Relaxed structures: In0.8125Ga0.1875As/In0.125Al0.875As0.4375Sb0.5625 on In0.75Al0.25As(001)

Each layer is strained to the substrate's lattice, and an alloy is one quasirandom cell.

A superlattice of the two layers (Al20As35Ga5In23Sb13), relaxed in r2SCAN:
96
Lattice="8.4584 0 0 0 8.4584 0 0 0 36.0507" pbc="T T T"
In 4.279 0.003 0.708
In 0.005 4.16 0.744
Ga 4.256 4.216 0.733
In 8.422 0.062 0.82
As 2.233 4.21 2.139
As 2.159 0.013 2.243
As 6.257 4.286 2.222
As 6.306 8.381 2.376
In 2.153 6.306 3.715
Ga 6.308 6.288 3.721
In 2.187 2.147 3.751
In 6.296 2.153 3.779
As 8.365 6.323 5.115
As 0.019 2.117 5.217
As 4.324 6.239 5.236
As 4.232 2.21 5.375
In 8.451 4.246 6.721
Ga 4.251 4.255 6.739
In 4.247 8.421 6.742
In 8.445 8.427 6.722
As 2.217 4.248 8.156
As 6.253 4.234 8.178
As 6.342 0 8.295
As 2.121 8.449 8.273
In 2.156 2.159 9.783
In 6.308 2.155 9.783
In 2.153 6.307 9.777
In 6.305 6.308 9.778
As 8.448 2.138 11.295
As 8.456 6.32 11.258
As 4.246 2.214 11.411
As 4.23 6.258 11.379
Ga 4.25 4.259 12.819
In 8.423 4.254 12.848
In 8.434 8.435 12.8
In 4.235 8.446 12.851
As 2.221 4.242 14.213
As 2.091 0.001 14.342
As 6.221 4.336 14.334
As 6.347 8.347 14.409
In 6.306 2.127 15.793
In 2.137 2.167 15.802
In 2.144 6.304 15.824
Ga 6.29 6.329 15.846
As 8.361 6.245 17.241
As 8.444 2.224 17.299
As 4.226 2.108 17.386
As 4.3 6.359 17.372
Al 4.168 0.026 18.728
Al 4.257 4.216 18.685
Al 8.404 4.243 18.688
In 0.041 8.454 18.722
As 2.212 0.105 20.213
Sb 2.109 4.15 20.199
Sb 6.245 0.012 20.338
Sb 6.324 4.212 20.334
In 2.199 6.448 21.75
Al 2.135 2.011 21.788
Al 6.333 2.092 21.928
Al 6.228 6.357 21.874
As 0.032 2.036 23.222
As 4.201 2.068 23.237
As 4.282 6.39 23.352
Sb 8.396 6.38 23.364
Al 4.223 4.205 24.536
Al 0.01 4.063 24.647
Al 4.234 0.03 24.715
Al 8.455 0.13 24.826
As 2.152 0.05 26.127
As 6.304 0.059 26.135
Sb 2.16 4.195 26.15
Sb 6.301 4.183 26.159
Al 2.133 6.466 27.533
Al 2.234 2.006 27.647
Al 6.319 6.479 27.553
Al 6.209 1.991 27.664
As 4.217 2.036 29.126
Sb 8.453 2.108 29.07
Sb 0.011 6.36 29.093
Sb 4.21 6.405 29.166
Al 4.236 4.084 30.512
Al 8.438 4.217 30.623
Al 4.146 0.137 30.708
In 0.078 0.024 30.894
Sb 2.145 4.089 32.114
Sb 6.3 4.175 32.178
As 2.283 0.159 32.312
Sb 6.186 0.034 32.374
In 2.292 6.38 33.675
Al 6.176 6.277 33.779
Al 2.165 2.081 33.859
Al 6.333 2.159 33.912
As 0.02 2.089 35.178
Sb 8.403 6.364 35.152
As 4.249 2.222 35.285
As 4.309 6.227 35.342
